Relaxed structures from a DFT study of B on Si's site at the quadruple Shockley stacking fault (4,4) on (0001) in SiC (P63mc); 4H polytype

They can include metastable forms, forms that only their symmetry keeps from distorting, and reference structures, such as a clean host or a free molecule. Many lattices were held, and may come from another functional. Learned potentials proposed many of the starting structures, and made any amorphous part.

A periodic cell with the fault and a point defect at one site (1 B, 144 C and 143 Si atoms, charge -1), relaxed in r2SCAN:
288
Lattice="9.2277 -5.3276 0 0 10.6552 0 0 0 30.1986" pbc="T T T"
Si 4.614 -2.664 -0.001
Si 7.69 -2.664 0
Si 0 0 0
Si 3.076 0 0
Si 6.152 0 -0.001
Si 1.538 2.663 0
Si 4.614 2.664 -0.001
Si 7.69 2.664 0
Si 0 5.328 0
Si 3.076 5.327 -0.001
Si 6.152 5.327 0
Si 1.538 7.991 0
C 4.614 -2.664 1.897
C 7.69 -2.664 1.897
C 0 -0.001 1.897
C 3.076 -0.001 1.897
C 6.152 0 1.896
C 1.538 2.663 1.897
C 4.614 2.663 1.897
C 7.69 2.663 1.897
C 0 5.327 1.897
C 3.076 5.327 1.896
C 6.152 5.327 1.897
C 1.538 7.991 1.897
Si 6.152 -3.552 2.521
Si 1.538 -0.888 2.521
Si 4.614 -0.888 2.52
Si 7.69 -0.888 2.521
Si 0 1.775 2.521
Si 3.076 1.775 2.521
Si 6.152 1.775 2.521
Si 1.538 4.439 2.52
Si 4.614 4.439 2.521
Si 7.69 4.439 2.521
Si 0 7.103 2.521
Si 3.076 7.103 2.521
C 6.152 -3.553 4.41
C 1.538 -0.889 4.41
C 4.614 -0.889 4.409
C 7.69 -0.889 4.41
C 0 1.775 4.41
C 3.076 1.775 4.41
C 6.152 1.775 4.41
C 1.538 4.439 4.409
C 4.614 4.439 4.41
C 7.69 4.439 4.41
C 0 7.103 4.41
C 3.076 7.103 4.41
Si 7.69 -4.44 5.043
Si 3.076 -1.777 5.043
Si 6.152 -1.777 5.043
Si 1.538 0.887 5.043
Si 4.614 0.887 5.043
Si 7.69 0.887 5.043
Si 0 3.551 5.043
Si 3.076 3.551 5.043
Si 6.152 3.551 5.043
Si 1.538 6.215 5.043
Si 4.614 6.215 5.043
Si 0 8.879 5.043
C 7.69 -4.441 6.936
C 3.076 -1.777 6.936
C 6.152 -1.777 6.936
C 1.538 0.887 6.936
C 4.614 0.887 6.936
C 7.69 0.887 6.936
C 0 3.551 6.936
C 3.076 3.551 6.936
C 6.152 3.551 6.936
C 1.538 6.215 6.936
C 4.614 6.215 6.936
C 0 8.878 6.936
Si 6.152 -3.553 7.565
Si 1.538 -0.889 7.565
Si 4.614 -0.889 7.565
Si 7.69 -0.889 7.565
Si 0 1.775 7.565
Si 3.076 1.775 7.565
Si 6.152 1.775 7.565
Si 1.538 4.439 7.565
Si 4.614 4.439 7.565
Si 7.69 4.439 7.565
Si 0 7.103 7.565
Si 3.076 7.102 7.565
C 1.539 -0.889 9.45
C 0.001 1.775 9.45
C 7.69 4.438 9.45
C 6.152 -3.553 9.45
C 4.615 -0.889 9.45
C 7.69 -0.889 9.45
C 3.076 1.775 9.45
C 6.152 1.775 9.45
C 1.539 4.439 9.45
C 4.614 4.438 9.451
C 0.001 7.102 9.45
C 3.076 7.102 9.45
Si 4.615 -2.665 10.083
Si 7.69 -2.665 10.083
Si 0.001 -0.001 10.082
Si 3.076 -0.001 10.083
Si 6.152 -0.001 10.084
Si 1.538 2.663 10.083
Si 4.614 2.663 10.083
Si 7.69 2.663 10.083
Si 0.001 5.327 10.083
Si 3.076 5.326 10.084
Si 6.152 5.326 10.083
Si 1.538 7.99 10.083
C 4.615 -2.665 11.967
C 7.69 -2.665 11.966
C 0.001 -0.001 11.965
C 3.076 -0.001 11.966
C 6.152 -0.001 11.968
C 1.538 2.663 11.966
C 4.614 2.663 11.967
C 7.69 2.663 11.966
C 0.001 5.327 11.967
C 3.076 5.326 11.968
C 6.153 5.326 11.966
C 1.538 7.99 11.966
Si 7.691 -4.441 12.6
Si 3.076 -1.777 12.6
Si 6.153 -1.778 12.601
Si 1.538 0.887 12.6
Si 4.613 0.887 12.601
Si 7.691 0.888 12.601
Si 3.076 3.55 12.601
Si 0.001 3.55 12.6
Si 6.153 3.551 12.6
Si 1.538 6.215 12.601
Si 4.616 6.215 12.601
Si 0.001 8.879 12.6
C 7.692 -4.441 14.479
C 3.076 -1.777 14.48
C 6.153 -1.779 14.483
C 1.537 0.886 14.479
C 4.612 0.887 14.483
C 7.691 0.889 14.483
C 3.075 3.549 14.483
C 0.001 3.55 14.48
C 6.153 3.551 14.48
C 1.537 6.216 14.483
C 4.616 6.215 14.483
C 0.001 8.88 14.479
Si 6.158 -3.556 15.127
Si 1.537 -0.888 15.123
Si 4.615 -0.89 15.12
Si 7.691 -0.888 15.12
Si 0.001 1.773 15.123
Si 3.07 1.771 15.127
Si 6.151 1.775 15.12
Si 1.538 4.439 15.12
Si 4.614 4.438 15.12
Si 7.692 4.44 15.123
Si 0 7.109 15.127
Si 3.077 7.103 15.12
C 6.164 -3.56 17.016
C 1.538 -0.888 17.004
C 4.616 -0.891 17.005
C 7.691 -0.886 17.005
C 0.001 1.774 17.004
C 3.065 1.768 17.016
C 6.149 1.775 17.005
C 1.537 4.441 17.005
C 4.613 4.437 17.005
C 7.691 4.439 17.004
C 0 7.116 17.016
C 3.079 7.102 17.005
Si 3.074 -1.775 17.635
Si 6.156 -1.781 17.636
Si 4.609 0.886 17.636
Si 7.692 0.893 17.636
Si 0 3.547 17.635
Si 3.073 3.546 17.636
Si 6.155 3.553 17.635
Si 1.536 6.22 17.636
Si 4.62 6.214 17.636
Si 7.712 -4.453 17.675
Si 1.517 0.875 17.675
Si 0.001 8.903 17.675
C 3.078 -1.777 19.515
C 6.164 -1.787 19.517
C 4.6 0.883 19.516
C 7.694 0.902 19.517
C 3.065 3.541 19.516
C 0.001 3.553 19.515
C 6.151 3.55 19.515
C 1.535 6.23 19.517
C 4.629 6.21 19.516
C 7.786 -4.495 19.553
C 1.443 0.832 19.553
C 0.001 8.989 19.553
Si 4.616 -2.665 20.135
Si 7.711 -2.707 20.134
B 0.001 -0.001 20.138
Si 3.029 0.003 20.134
Si 6.152 -0.001 20.137
Si 1.518 2.621 20.134
Si 4.613 2.663 20.135
Si 7.717 2.702 20.134
Si 0.001 5.328 20.136
Si 3.077 5.327 20.136
Si 6.2 5.331 20.134
Si 1.512 8.03 20.134
C 0.001 0 21.909
C 4.615 -2.664 22.025
C 7.691 -2.665 22.024
C 3.075 -0.001 22.024
C 6.152 0 22.025
C 1.537 2.663 22.024
C 4.614 2.663 22.025
C 7.691 2.665 22.024
C 0.001 5.328 22.025
C 3.076 5.327 22.025
C 6.154 5.327 22.024
C 1.538 7.993 22.024
Si 6.156 -3.554 22.64
Si 1.51 -0.872 22.607
Si 4.61 -0.886 22.64
Si 7.691 -0.893 22.64
Si 0.001 1.743 22.607
Si 3.073 1.774 22.641
Si 6.156 1.779 22.64
Si 1.538 4.434 22.64
Si 4.619 4.441 22.64
Si 7.719 4.456 22.607
Si 0 7.107 22.641
Si 3.073 7.107 22.64
C 6.152 -3.552 24.535
C 1.532 -0.885 24.52
C 4.614 -0.887 24.534
C 7.69 -0.889 24.534
C 0 1.768 24.52
C 3.076 1.776 24.535
C 6.153 1.776 24.534
C 1.539 4.439 24.534
C 4.615 4.44 24.534
C 7.696 4.443 24.52
C 0 7.103 24.535
C 3.075 7.104 24.534
Si 7.694 -4.442 25.153
Si 3.07 -1.772 25.151
Si 6.152 -1.777 25.158
Si 1.535 0.886 25.153
Si 4.614 0.889 25.158
Si 7.691 0.888 25.158
Si 0 3.544 25.151
Si 3.077 3.551 25.159
Si 6.159 3.555 25.151
Si 1.538 6.215 25.158
Si 4.614 6.216 25.158
Si 0 8.883 25.153
C 7.69 -4.44 27.056
C 3.074 -1.775 27.054
C 6.152 -1.776 27.058
C 1.538 0.888 27.056
C 4.614 0.888 27.058
C 7.69 0.888 27.058
C 0 3.55 27.054
C 3.077 3.552 27.058
C 6.154 3.553 27.054
C 1.538 6.215 27.058
C 4.614 6.216 27.058
C 0 8.88 27.056
Si 6.153 -3.552 27.676
Si 1.537 -0.887 27.675
Si 4.613 -0.888 27.676
Si 7.691 -0.889 27.676
Si 0 1.775 27.675
Si 3.076 1.775 27.676
Si 6.153 1.777 27.676
Si 1.538 4.439 27.676
Si 4.615 4.44 27.676
Si 7.691 4.44 27.675
Si 0 7.104 27.676
Si 3.076 7.105 27.676
C 6.152 -3.552 29.569
C 1.538 -0.888 29.569
C 4.614 -0.888 29.569
C 7.69 -0.888 29.569
C 0 1.776 29.569
C 3.076 1.776 29.569
C 6.152 1.776 29.569
C 1.538 4.439 29.569
C 4.615 4.439 29.569
C 7.69 4.44 29.569
C 0 7.104 29.569
C 3.076 7.104 29.569

A periodic cell with the fault and a point defect at one site (1 B, 144 C and 143 Si atoms, charge -1), relaxed in r2SCAN:
288
Lattice="9.2277 -5.3276 0 0 10.6552 0 0 0 30.1986" pbc="T T T"
Si 4.612 -2.657 0.019
Si 7.696 -2.666 0.019
Si 0.001 0.001 0.02
Si 6.15 0.001 0.02
Si 7.683 2.662 0.019
Si 0.005 5.323 0.019
Si 3.076 5.326 0.02
Si 6.146 5.323 0.019
Si 1.539 7.998 0.019
Si 3.076 0.028 0.057
Si 1.562 2.65 0.057
Si 4.589 2.65 0.057
C 7.705 -2.669 1.905
C 4.61 -2.648 1.905
C 6.154 -0.001 1.905
C 3.076 0.114 1.943
C 1.636 2.607 1.943
C 4.515 2.607 1.943
C 7.674 2.659 1.905
C 0.012 5.316 1.905
C 3.076 5.33 1.905
C 6.139 5.316 1.905
C 9.225 5.326 1.905
C 1.542 8.007 1.905
Si 6.152 -3.552 2.523
Si 7.691 -0.889 2.523
Si 1.564 -0.848 2.522
Si 4.587 -0.848 2.522
Si 0.048 1.779 2.522
B 3.076 1.776 2.535
Si 6.103 1.779 2.522
Si 1.559 4.397 2.521
Si 4.592 4.397 2.522
Si 7.688 4.439 2.523
Si 0 7.104 2.522
Si 3.076 7.105 2.523
C 3.076 1.776 4.299
C 6.151 -3.552 4.411
C 1.538 -0.887 4.41
C 4.613 -0.886 4.41
C 7.69 -0.888 4.411
C 0.001 1.775 4.41
C 6.15 1.775 4.41
C 1.539 4.438 4.41
C 4.612 4.438 4.41
C 7.689 4.439 4.411
C 0 7.103 4.41
C 3.076 7.104 4.411
Si 7.694 -4.439 5.031
Si 3.076 -1.772 5.031
Si 6.148 -1.772 5.031
Si 1.565 0.904 5
Si 4.586 0.904 5
Si 7.685 0.889 5.031
Si 0.003 3.55 5.031
Si 3.076 3.52 5
Si 6.148 3.549 5.031
Si 1.539 6.211 5.031
Si 4.612 6.21 5.031
Si 0.003 8.883 5.031
C 7.69 -4.44 6.93
C 3.076 -1.777 6.93
C 6.151 -1.776 6.93
C 1.544 0.891 6.917
C 4.608 0.891 6.917
C 7.689 0.888 6.93
C 3.076 3.545 6.917
C -0.001 3.552 6.93
C 6.152 3.552 6.93
C 1.538 6.215 6.93
C 4.613 6.215 6.93
C 0 8.88 6.931
Si 6.152 -3.552 7.547
Si 1.539 -0.883 7.542
Si 4.612 -0.883 7.542
Si 7.69 -0.888 7.547
Si 0.005 1.774 7.542
Si 3.076 1.776 7.543
Si 6.147 1.774 7.542
Si 1.542 4.436 7.542
Si 4.61 4.436 7.542
Si 7.689 4.439 7.548
Si 0 7.103 7.548
Si 3.076 7.103 7.548
C 6.152 -3.552 9.442
C 1.538 -0.887 9.439
C 4.614 -0.887 9.439
C 7.69 -0.888 9.442
C 0.001 1.775 9.439
C 3.076 1.776 9.441
C 6.15 1.775 9.439
C 1.539 4.439 9.439
C 4.613 4.439 9.439
C 7.689 4.439 9.442
C 0 7.103 9.442
C 3.076 7.104 9.442
Si 4.614 -2.663 10.062
Si 7.691 -2.665 10.062
Si 0 0 10.063
Si 3.076 0.001 10.062
Si 6.151 0 10.063
Si 1.539 2.663 10.062
Si 4.613 2.663 10.063
Si 7.689 2.663 10.062
Si 0.001 5.327 10.062
Si 3.076 5.327 10.063
Si 6.151 5.327 10.062
Si 1.538 7.993 10.062
C 4.614 -2.664 11.957
C 7.69 -2.664 11.957
C 0 0 11.957
C 3.076 -0.001 11.957
C 6.152 0 11.957
C 1.538 2.663 11.957
C 4.614 2.663 11.957
C 7.689 2.663 11.957
C 0 5.327 11.957
C 3.076 5.327 11.957
C 6.151 5.327 11.957
C 1.538 7.991 11.957
Si 7.69 -4.44 12.58
Si 3.076 -1.776 12.581
Si 6.152 -1.776 12.58
Si 1.538 0.887 12.581
Si 4.614 0.887 12.581
Si 7.69 0.887 12.58
Si 0 3.551 12.581
Si 3.076 3.551 12.581
Si 6.152 3.551 12.581
Si 1.538 6.215 12.58
Si 4.614 6.215 12.58
Si 0 8.879 12.58
C 7.69 -4.44 14.472
C 3.076 -1.777 14.472
C 6.152 -1.776 14.472
C 1.538 0.887 14.472
C 4.614 0.887 14.472
C 7.69 0.888 14.472
C 0 3.551 14.472
C 3.076 3.551 14.472
C 6.152 3.551 14.472
C 1.538 6.215 14.472
C 4.614 6.215 14.472
C 0 8.879 14.472
Si 6.152 -3.552 15.103
Si 1.538 -0.889 15.103
Si 4.614 -0.889 15.103
Si 7.69 -0.888 15.103
Si 0 1.775 15.103
Si 3.076 1.775 15.103
Si 6.152 1.775 15.103
Si 1.538 4.439 15.103
Si 4.614 4.439 15.103
Si 7.69 4.439 15.103
Si 0 7.103 15.103
Si 3.076 7.103 15.103
C 6.152 -3.552 16.998
C 1.538 -0.889 16.998
C 4.614 -0.888 16.998
C 7.69 -0.888 16.998
C 0 1.776 16.998
C 3.076 1.775 16.998
C 6.152 1.776 16.998
C 1.538 4.439 16.998
C 4.614 4.439 16.998
C 7.69 4.439 16.998
C 0 7.103 16.998
C 3.076 7.103 16.998
Si 7.69 -4.44 17.624
Si 3.076 -1.777 17.624
Si 6.152 -1.776 17.625
Si 1.538 0.887 17.624
Si 4.614 0.887 17.624
Si 7.69 0.888 17.624
Si 0 3.551 17.624
Si 3.076 3.551 17.624
Si 6.152 3.551 17.624
Si 1.538 6.215 17.624
Si 4.614 6.215 17.624
Si 0 8.879 17.625
C 7.69 -4.44 19.512
C 3.076 -1.776 19.512
C 6.152 -1.776 19.512
C 1.538 0.888 19.511
C 4.614 0.888 19.511
C 7.69 0.888 19.512
C 0 3.551 19.512
C 3.076 3.552 19.511
C 6.152 3.551 19.512
C 1.538 6.215 19.512
C 4.614 6.215 19.512
C 0 8.879 19.512
Si 4.614 -2.664 20.142
Si 7.69 -2.664 20.142
Si 0 0 20.142
Si 3.076 0 20.142
Si 6.152 0 20.142
Si 1.538 2.664 20.142
Si 4.614 2.663 20.142
Si 7.69 2.664 20.142
Si 0 5.327 20.142
Si 3.076 5.327 20.142
Si 6.152 5.327 20.142
Si 1.538 7.991 20.142
C 4.614 -2.664 22.028
C 7.69 -2.664 22.028
C 0 0 22.028
C 3.076 0 22.027
C 6.152 0 22.028
C 1.538 2.664 22.027
C 4.614 2.664 22.027
C 7.69 2.664 22.028
C 0 5.328 22.028
C 3.076 5.328 22.028
C 6.152 5.328 22.028
C 1.538 7.991 22.028
Si 6.152 -3.552 22.66
Si 1.538 -0.888 22.659
Si 4.614 -0.888 22.66
Si 7.69 -0.888 22.66
Si 0 1.776 22.659
Si 3.076 1.776 22.659
Si 6.152 1.776 22.66
Si 1.538 4.44 22.659
Si 4.614 4.44 22.66
Si 7.69 4.44 22.66
Si 0 7.103 22.66
Si 3.076 7.103 22.66
C 6.152 -3.552 24.544
C 1.538 -0.888 24.542
C 4.614 -0.888 24.542
C 7.689 -0.888 24.544
C 0 1.776 24.542
C 3.076 1.776 24.542
C 6.152 1.776 24.542
C 1.538 4.44 24.542
C 4.614 4.44 24.542
C 7.69 4.44 24.544
C 0 7.103 24.544
C 3.076 7.103 24.544
Si 7.691 -4.439 25.183
Si 3.076 -1.775 25.182
Si 6.151 -1.776 25.183
Si 1.538 0.888 25.181
Si 4.614 0.888 25.181
Si 7.689 0.888 25.183
Si 0 3.551 25.182
Si 3.076 3.552 25.181
Si 6.151 3.551 25.182
Si 1.538 6.215 25.183
Si 4.614 6.215 25.183
Si 0.001 8.88 25.183
C 7.691 -4.439 27.071
C 3.076 -1.775 27.069
C 6.15 -1.775 27.071
C 1.538 0.888 27.066
C 4.613 0.888 27.066
C 7.688 0.889 27.071
C 0 3.551 27.069
C 3.076 3.551 27.066
C 6.151 3.552 27.069
C 1.537 6.213 27.071
C 4.614 6.213 27.071
C 0.002 8.88 27.071
Si 6.151 -3.552 27.703
Si 1.541 -0.885 27.707
Si 4.611 -0.885 27.707
Si 7.689 -0.888 27.702
Si 0.004 1.777 27.707
Si 3.076 1.776 27.702
Si 6.147 1.777 27.707
Si 1.539 4.435 27.707
Si 4.612 4.435 27.707
Si 7.69 4.44 27.701
Si 0 7.103 27.703
Si 3.076 7.103 27.701
C 6.151 -3.552 29.583
C 1.543 -0.882 29.587
C 4.608 -0.882 29.587
C 7.69 -0.889 29.58
C 0.008 1.777 29.587
C 3.076 1.776 29.567
C 6.143 1.777 29.587
C 1.54 4.432 29.587
C 4.611 4.432 29.587
C 7.689 4.439 29.58
C 0 7.103 29.583
C 3.075 7.105 29.58

A periodic cell with the fault and a point defect at one site (1 B, 144 C and 143 Si atoms, charge -1), relaxed in r2SCAN:
288
Lattice="9.2277 -5.3276 0 0 10.6552 0 0 0 30.1986" pbc="T T T"
Si 4.612 -2.661 0.005
Si 7.714 -2.703 0.004
B 0.001 0.001 0.004
Si 3.03 0.001 0.004
Si 6.152 0.001 0.007
Si 1.515 2.625 0.004
Si 4.617 2.667 0.005
Si 7.714 2.706 0.004
Si 0.001 5.326 0.005
Si 3.077 5.329 0.007
Si 6.199 5.329 0.004
Si 1.515 8.033 0.004
C 0 0.001 1.785
C 4.613 -2.662 1.899
C 7.689 -2.665 1.898
C 3.075 0.004 1.898
C 6.152 0.001 1.899
C 1.54 2.663 1.898
C 4.616 2.666 1.899
C 7.693 2.665 1.898
C 0 5.327 1.899
C 3.076 5.329 1.899
C 6.153 5.331 1.898
C 1.536 7.992 1.898
Si 6.154 -3.551 2.514
Si 1.511 -0.871 2.478
Si 4.609 -0.884 2.513
Si 7.691 -0.893 2.513
Si 0.001 1.745 2.478
Si 3.075 1.776 2.514
Si 6.158 1.78 2.513
Si 1.538 4.435 2.513
Si 4.62 4.444 2.513
Si 7.718 4.457 2.478
Si 0.001 7.107 2.514
Si 3.072 7.108 2.513
C 6.152 -3.55 4.407
C 1.532 -0.884 4.391
C 4.613 -0.886 4.406
C 7.69 -0.888 4.406
C 0 1.77 4.391
C 3.077 1.777 4.407
C 6.153 1.777 4.406
C 1.538 4.44 4.406
C 4.615 4.442 4.406
C 7.696 4.444 4.39
C 0 7.104 4.407
C 3.075 7.105 4.406
Si 7.694 -4.441 5.024
Si 3.07 -1.771 5.023
Si 6.151 -1.775 5.031
Si 1.535 0.887 5.024
Si 4.614 0.89 5.031
Si 7.691 0.888 5.031
Si 0 3.545 5.023
Si 3.077 3.552 5.031
Si 6.159 3.557 5.023
Si 1.537 6.216 5.031
Si 4.614 6.218 5.031
Si 0 8.884 5.024
C 7.69 -4.439 6.927
C 3.074 -1.774 6.926
C 6.151 -1.775 6.93
C 1.538 0.888 6.927
C 4.614 0.889 6.93
C 7.69 0.888 6.93
C 0 3.55 6.926
C 3.077 3.553 6.93
C 6.154 3.554 6.926
C 1.538 6.216 6.93
C 4.614 6.217 6.93
C 0 8.88 6.927
Si 6.153 -3.551 7.548
Si 1.537 -0.887 7.548
Si 4.613 -0.887 7.548
Si 7.69 -0.888 7.548
Si 0 1.775 7.547
Si 3.075 1.776 7.548
Si 6.153 1.778 7.548
Si 1.537 4.439 7.548
Si 4.615 4.44 7.548
Si 7.691 4.441 7.547
Si 0 7.105 7.548
Si 3.075 7.105 7.548
C 6.152 -3.552 9.442
C 1.538 -0.888 9.442
C 4.613 -0.888 9.442
C 7.69 -0.888 9.442
C 0 1.776 9.442
C 3.076 1.776 9.442
C 6.152 1.776 9.442
C 1.538 4.439 9.442
C 4.614 4.44 9.442
C 7.69 4.44 9.442
C 0 7.104 9.443
C 3.076 7.104 9.442
Si 4.614 -2.664 10.066
Si 7.69 -2.664 10.067
Si 0 0 10.066
Si 3.076 0 10.067
Si 6.152 0 10.066
Si 1.538 2.664 10.067
Si 4.614 2.664 10.066
Si 7.69 2.664 10.067
Si 0 5.328 10.066
Si 3.076 5.328 10.066
Si 6.152 5.328 10.066
Si 1.538 7.992 10.067
C 4.614 -2.664 11.959
C 7.69 -2.664 11.959
C 0 0 11.959
C 3.076 0 11.959
C 6.152 0 11.958
C 1.538 2.663 11.959
C 4.614 2.663 11.959
C 7.69 2.664 11.959
C 0 5.327 11.959
C 3.076 5.327 11.958
C 6.152 5.327 11.959
C 1.538 7.991 11.959
Si 7.69 -4.44 12.585
Si 3.076 -1.776 12.585
Si 6.152 -1.776 12.584
Si 1.538 0.888 12.585
Si 4.614 0.888 12.584
Si 7.69 0.888 12.584
Si 0 3.551 12.585
Si 3.076 3.551 12.584
Si 6.152 3.551 12.585
Si 1.538 6.215 12.584
Si 4.614 6.215 12.584
Si 0 8.879 12.585
C 7.69 -4.44 14.474
C 3.076 -1.776 14.474
C 6.152 -1.776 14.474
C 1.538 0.887 14.474
C 4.614 0.887 14.474
C 7.69 0.887 14.474
C 0 3.551 14.474
C 3.076 3.551 14.474
C 6.152 3.551 14.474
C 1.538 6.215 14.474
C 4.614 6.215 14.474
C 0 8.879 14.474
Si 6.152 -3.552 15.107
Si 1.538 -0.889 15.107
Si 4.614 -0.889 15.107
Si 7.69 -0.888 15.107
Si 0 1.775 15.107
Si 3.076 1.775 15.107
Si 6.152 1.775 15.107
Si 1.538 4.439 15.107
Si 4.614 4.439 15.107
Si 7.69 4.439 15.107
Si 0 7.103 15.107
Si 3.076 7.103 15.107
C 6.152 -3.552 17
C 1.538 -0.888 17
C 4.614 -0.888 17
C 7.69 -0.888 17
C 0 1.776 17
C 3.076 1.776 17
C 6.152 1.776 17
C 1.538 4.439 17
C 4.614 4.44 17
C 7.69 4.439 17
C 0 7.103 17
C 3.076 7.103 17
Si 7.69 -4.44 17.628
Si 3.076 -1.776 17.628
Si 6.152 -1.776 17.629
Si 1.538 0.888 17.628
Si 4.614 0.888 17.629
Si 7.69 0.888 17.629
Si 0 3.551 17.629
Si 3.076 3.552 17.629
Si 6.152 3.552 17.628
Si 1.538 6.215 17.629
Si 4.614 6.215 17.629
Si 0 8.879 17.628
C 7.69 -4.439 19.513
C 3.077 -1.776 19.514
C 6.152 -1.775 19.514
C 1.539 0.888 19.513
C 4.615 0.888 19.514
C 7.69 0.888 19.514
C 0.001 3.552 19.514
C 3.077 3.552 19.514
C 6.152 3.552 19.514
C 1.539 6.216 19.514
C 4.614 6.216 19.514
C 0.001 8.879 19.513
Si 4.614 -2.663 20.147
Si 7.69 -2.664 20.147
Si 0.001 0 20.146
Si 3.077 0 20.146
Si 6.152 0 20.148
Si 1.539 2.664 20.146
Si 4.615 2.664 20.147
Si 7.69 2.664 20.146
Si 0.001 5.328 20.147
Si 3.077 5.328 20.148
Si 6.152 5.328 20.146
Si 1.539 7.992 20.146
C 4.615 -2.663 22.031
C 7.691 -2.664 22.03
C 0.001 0 22.029
C 3.077 0.001 22.03
C 6.153 0.001 22.032
C 1.539 2.664 22.03
C 4.615 2.665 22.031
C 7.691 2.664 22.03
C 0.001 5.328 22.031
C 3.077 5.328 22.032
C 6.153 5.328 22.03
C 1.539 7.992 22.03
Si 6.153 -3.551 22.664
Si 1.538 -0.887 22.664
Si 4.613 -0.887 22.665
Si 7.691 -0.888 22.665
Si 0.001 1.776 22.664
Si 3.076 1.776 22.664
Si 6.153 1.778 22.665
Si 1.538 4.439 22.665
Si 4.616 4.44 22.665
Si 7.691 4.44 22.664
Si 0.001 7.104 22.664
Si 3.076 7.105 22.665
C 6.153 -3.551 24.545
C 1.537 -0.886 24.544
C 4.612 -0.887 24.547
C 7.692 -0.889 24.547
C 0.001 1.775 24.544
C 3.076 1.776 24.545
C 6.154 1.779 24.547
C 1.538 4.438 24.547
C 4.617 4.44 24.547
C 7.692 4.441 24.544
C 0.001 7.105 24.545
C 3.076 7.106 24.547
Si 7.692 -4.44 25.188
Si 3.07 -1.772 25.192
Si 6.151 -1.775 25.184
Si 1.537 0.888 25.188
Si 4.615 0.89 25.184
Si 7.691 0.887 25.184
Si 0.001 3.545 25.192
Si 3.078 3.552 25.184
Si 6.159 3.556 25.192
Si 1.538 6.215 25.184
Si 4.614 6.218 25.184
Si 0.001 8.882 25.188
C 7.691 -4.439 27.069
C 3.065 -1.768 27.081
C 6.149 -1.774 27.069
C 1.538 0.889 27.069
C 4.617 0.891 27.069
C 7.692 0.886 27.069
C 0.001 3.539 27.081
C 3.08 3.553 27.069
C 6.164 3.56 27.081
C 1.538 6.214 27.069
C 4.613 6.219 27.069
C 0.001 8.881 27.069
Si 6.155 -3.552 27.698
Si 1.518 -0.875 27.74
Si 4.609 -0.886 27.7
Si 7.692 -0.893 27.7
Si 0.001 1.753 27.74
Si 3.074 1.776 27.698
Si 6.157 1.781 27.7
Si 1.537 4.435 27.7
Si 4.621 4.442 27.7
Si 7.711 4.453 27.74
Si 0.001 7.107 27.698
Si 3.073 7.109 27.7
C 6.15 -3.549 29.576
C 4.599 -0.881 29.58
C 7.693 -0.903 29.58
C 1.443 -0.831 29.617
C 0.001 1.667 29.617
C 3.079 1.779 29.576
C 6.165 1.788 29.58
C 1.536 4.425 29.58
C 4.63 4.447 29.58
C 7.786 4.496 29.617
C 0.001 7.101 29.576
C 3.064 7.115 29.58
